Relaxed crystal structures

Co13Ga3 (Amm2), relaxed in r2SCAN:
{"group": "Amm2", "cell": {"a": 7.211, "b": 6.967, "c": 7.225}, "sites": [["Co", "2a", 0, 0, 0], ["Co", "2a", 0, 0, 0.4825], ["Co", "2b", 0.5, 0, -0.0007], ["Co", "4c", 0.2446, 0, 0.2343], ["Co", "4d", 0, 0.2475, 0.2408], ["Co", "4e", 0.5, 0.2453, 0.7353], ["Co", "8f", 0.2461, 0.2484, 0.4912], ["Ga", "2b", 0.5, 0, 0.4718], ["Ga", "4c", 0.2452, 0, 0.7478]]}

VFeCo4Ga2 (I41/amd), relaxed in r2SCAN:
{"group": "I4_1/amd", "origin": 1, "cell": {"a": 5.685, "c": 11.434}, "sites": [["Co", "16f", 0.2502, 0.25, 0.125], ["Fe", "4a", 0, 0, 0], ["V", "4b", 0, 0, 0.5], ["Ga", "8e", 0, 0, 0.251]]}

VMnCo4GaSi (I41md), relaxed in r2SCAN:
{"group": "I4_1md", "cell": {"a": 5.659, "c": 11.305}, "sites": [["Co", "16c", 0.2571, 0.2602, 0.125], ["Mn", "4a", 0, 0, 0.0026], ["V", "4a", 0, 0, 0.4982], ["Ga", "4a", 0, 0, 0.2478], ["Si", "4a", 0, 0, 0.7513]]}
